Relaxed structures: C2/m MgMoO4(010) on C2/c BiVO4(110)

1 cell of MgMoO4(010) on 2 of BiVO4(110), with [001] along [1-12]; the film is strained by −2.8% and −3.1% in the plane and +3.3% along its normal. The learned potential PET-MAD placed the film on the substrate, for up to three pairs of terminations. DFT then relaxed up to 6 Å on each side of the interface, with the rest of the substrate held and the rest of the film rigid, and the same atoms of each slab alone.

The interface (16 Bi, 16 Mg, 16 Mo, 128 O and 16 V atoms), relaxed in r2SCAN+rVV10:
192
Lattice="2.556 6.323 0 -7.6648 6.323 0 0 0 53.76" pbc="T T F"
O -2.111 3.998 6.946
O -4.666 10.321 6.946
Bi -6.341 8.445 7.18
Bi -1.23 8.445 7.18
O -5.754 6.286 7.359
O -0.643 6.286 7.359
O -0.542 1.022 7.823
O -3.097 7.345 7.823
V -1.162 4.812 8.023
V -3.716 11.135 8.023
O 0.271 3.776 8.317
O -2.283 10.099 8.317
O -5.258 8.541 9.031
O -0.148 8.541 9.031
V -1.294 1.169 9.322
V -3.848 7.492 9.322
O -1.978 5.037 9.561
O -4.532 11.36 9.561
O -4.516 6.094 10.089
O 0.594 6.094 10.089
O -0.105 1.76 10.357
Bi -3.783 3.891 10.417
Bi 1.328 3.891 10.417
O -2.659 8.083 10.357
Bi -6.361 6.47 11.667
Bi -1.25 6.469 11.667
O -2.524 2.226 11.782
O -5.079 8.549 11.782
O -0.561 4.168 12.01
O -3.116 10.491 12.01
O -3.116 5.145 12.442
O 1.994 5.145 12.442
V -1.274 2.811 12.799
V -3.829 9.134 12.799
O 0.003 1.681 13.09
O -2.552 8.004 13.09
O -5.106 6.604 13.687
O 0.004 6.604 13.687
V -3.83 5.473 13.978
V 1.281 5.473 13.978
O -1.988 3.14 14.334
O -4.542 9.463 14.334
O -4.543 4.116 14.766
O 0.568 4.116 14.766
O -2.553 6.018 15.01
O -5.107 12.341 15.01
Bi -6.385 8.103 15.141
Bi -1.274 8.103 15.141
Bi -1.275 4.433 16.315
Bi -3.83 10.756 16.315
O -5.107 6.518 16.447
O 0.003 6.518 16.447
O -0.563 2.097 16.69
O -3.117 8.42 16.69
O -3.118 3.074 17.122
O -5.672 9.397 17.122
V -3.83 7.063 17.479
V 1.28 7.063 17.479
O -2.553 5.932 17.77
O -5.108 12.255 17.77
O -5.108 4.533 18.367
O 0.002 4.533 18.367
V -3.831 3.402 18.657
V 1.279 3.402 18.657
O -4.544 7.392 19.014
O 0.567 7.392 19.014
O 0.601 2.019 19.403
O -1.971 8.356 19.418
O -2.561 3.958 19.678
O -5.114 10.293 19.69
Bi -6.394 6.011 19.769
Bi -1.288 6.036 19.808
Bi -1.304 2.309 20.995
O 0.108 4.407 21.028
O -5.011 4.41 21.084
Bi -3.837 8.644 21.052
O -3.151 6.414 21.342
O 1.988 6.416 21.336
O -0.572 7.484 21.842
O -5.674 7.447 21.993
V -3.808 5.014 22.123
V 1.307 5.011 22.074
O -2.4 3.965 22.415
O -4.928 10.324 22.483
O -0.152 2.471 23.123
O -2.743 8.763 23.135
V -1.327 7.698 23.414
O 0.502 5.289 23.496
V -6.44 7.723 23.503
O -4.557 5.221 23.606
O -1.891 6.269 24.077
Bi -1.309 3.993 24.273
O -7.036 6.292 24.308
Bi -3.841 10.344 24.327
O -5.373 8.513 24.509
O -0.289 8.475 24.483
O 1.501 4.624 25.861
O -0.014 2.139 25.962
Mg 2.216 6.492 26.134
Mo 1.063 3.229 26.871
O -6.6 5.782 27.402
O -5.141 8.84 27.551
O 1.146 6.908 27.787
O 0.025 3.837 28.133
O -1.414 6.132 28.715
Mo -5.999 5.558 29.039
Mo -0.029 7.185 29.041
O -2.965 2.632 29.058
Mg -1.671 4.199 29.189
Mg -4.109 8.528 29.223
O -4.619 6.616 29.286
O -2.936 10.174 29.259
O -7.147 5.916 30.3
O -5.518 9.292 30.39
O -2.659 7.872 30.537
O -3.045 4.828 30.57
O 0.613 6.803 30.623
O -0.658 3.337 30.651
Mg -1.631 9.548 30.802
Mo 0.83 3.149 31.511
Mo -2.972 6.369 31.481
Mg 2.055 6.351 32.011
O 1.089 4.664 32.426
O -4.415 6.604 32.417
O -7.002 7.932 32.403
O -0.621 8.836 32.4
O -2.795 10.195 32.363
O -1.629 6.146 32.547
Mo -2.261 2.32 33.855
O -0.995 3.524 33.851
Mg -0.282 5.343 33.853
O 0.976 6.956 33.852
Mg -5.665 7.315 33.858
O -4.951 9.134 33.856
Mo -3.684 10.337 33.854
O -4.361 12.024 33.854
O -1.567 6.134 35.205
O -4.374 6.524 35.206
O 0.647 1.666 35.305
O 1.066 4.672 35.303
O -0.598 8.814 35.338
O -2.788 10.166 35.337
Mg 2.138 6.328 35.578
Mo -2.971 6.329 36.21
Mo 0.859 3.169 36.255
Mg -1.693 9.49 36.887
O 1.043 7.007 37.126
O -4.433 11.979 37.129
O -3.183 4.827 37.162
O -2.762 7.832 37.159
O -0.544 3.368 37.26
O -5.402 9.296 37.258
Mg -1.833 4.153 38.613
Mo -6.093 5.481 38.61
O -1.119 5.972 38.611
O -4.827 6.685 38.607
Mo 0.149 7.176 38.61
Mg -4.114 8.504 38.608
O -0.529 8.862 38.61
O -2.857 10.117 38.608
O -0.542 3.362 39.962
O -5.4 9.296 39.961
O -3.186 4.827 40.06
O 1.048 6.983 40.079
O -2.766 7.833 40.059
O -4.427 11.994 40.086
Mg -1.697 9.491 40.394
Mo 0.861 3.167 40.963
Mo -2.974 6.33 40.997
Mg 2.14 6.327 41.656
O -3.015 2.708 41.934
O 1.03 4.682 41.903
O -6.976 7.976 41.904
O -2.923 9.944 41.95
O -1.577 6.125 42.002
O -4.373 6.535 42
Mg -0.35 5.356 43.332
O -6.867 5.727 43.271
O 0.92 6.931 43.264
Mg -5.596 7.3 43.335
Mo -2.126 2.331 43.386
Mo -3.823 10.326 43.394
O -0.758 3.428 43.505
O -5.193 9.231 43.507
O -1.603 5.864 44.825
O -4.338 6.785 44.822
O -0.496 8.823 44.856
O -2.909 10.158 44.871
Mo -2.971 6.327 45.83
Mg -1.694 9.489 46.215
O -3.467 4.902 46.786
O -2.483 7.755 46.783

The strained slab of C2/m MgMoO4(010) alone (16 Mg, 16 Mo and 64 O atoms), relaxed in r2SCAN+rVV10:
96
Lattice="2.556 6.323 0 -7.6648 6.323 0 0 0 34.56" pbc="T T F"
O 1.287 4.571 6.72
O 0.296 1.723 6.755
Mg 2.049 6.313 7.33
Mo 0.79 3.16 7.693
O 0.672 6.991 8.506
O -0.559 3.627 8.731
O -5.497 9.03 8.671
O -4.556 12.027 8.847
O -4.604 6.579 9.811
Mo -5.945 5.483 10.132
Mo 0.029 7.139 10.122
Mg -4.226 8.508 10.135
O -2.929 10.068 10.147
Mg -1.8 4.123 10.234
O -3.032 2.521 10.326
O -1.343 6.046 10.254
O 1.148 6.769 11.408
O -5.454 9.313 11.464
O -0.582 3.396 11.591
O -3.272 4.825 11.571
O -2.899 7.861 11.597
O -6.615 5.841 11.701
Mg -1.742 9.466 11.857
Mo 0.859 3.193 12.532
Mo -2.962 6.32 12.517
Mg 2.209 6.332 13.095
O 1.11 4.707 13.447
O -1.507 6.081 13.441
O -0.592 8.807 13.421
O -2.768 10.164 13.431
O 0.677 1.679 13.463
O -4.301 6.533 13.593
Mo -2.243 2.337 14.898
O -0.977 3.541 14.895
Mg -0.264 5.36 14.896
O -6.9 5.718 14.898
O 0.993 6.973 14.895
Mg -5.648 7.332 14.901
O -4.934 9.151 14.899
Mo -3.666 10.354 14.898
O -1.55 6.151 16.248
O -4.357 6.541 16.25
O 0.664 1.683 16.348
O 1.084 4.689 16.347
O -0.581 8.831 16.381
O -2.771 10.184 16.38
Mg 2.155 6.345 16.621
Mo 0.876 3.186 17.298
Mo -2.954 6.346 17.253
Mg -1.676 9.507 17.93
O -3.166 4.844 18.206
O 1.06 7.024 18.17
O -2.745 7.849 18.203
O -4.415 11.996 18.172
O -0.526 3.385 18.303
O -5.384 9.313 18.301
O -3.068 2.557 19.653
Mg -1.816 4.17 19.657
Mo -6.076 5.498 19.653
O -1.102 5.989 19.655
O -4.81 6.702 19.65
Mo 0.166 7.193 19.653
Mg -4.096 8.521 19.651
O -2.839 10.134 19.651
O -0.525 3.38 21.005
O -5.382 9.313 21.004
O -3.168 4.844 21.104
O 1.065 7 21.123
O -2.749 7.85 21.102
O -4.41 12.011 21.13
Mg -1.68 9.508 21.437
Mo 0.879 3.184 22.007
Mo -2.957 6.347 22.04
Mg 2.157 6.344 22.699
O 1.047 4.699 22.947
O -6.958 7.993 22.947
O -2.998 2.725 22.977
O -1.559 6.142 23.045
O -4.355 6.553 23.044
O -2.906 9.961 22.993
O -6.849 5.744 24.314
O 0.938 6.948 24.307
Mo -2.109 2.348 24.429
Mg -0.333 5.373 24.375
Mg -5.579 7.317 24.379
Mo -3.805 10.344 24.438
O -0.741 3.445 24.549
O -5.176 9.248 24.551
O -3.035 2.517 25.899
O -1.586 5.881 25.868
O -4.32 6.803 25.865
O -2.891 10.175 25.914
Mo -2.954 6.344 26.873
Mg -1.677 9.507 27.258
O -3.449 4.919 27.829
O -2.466 7.773 27.826
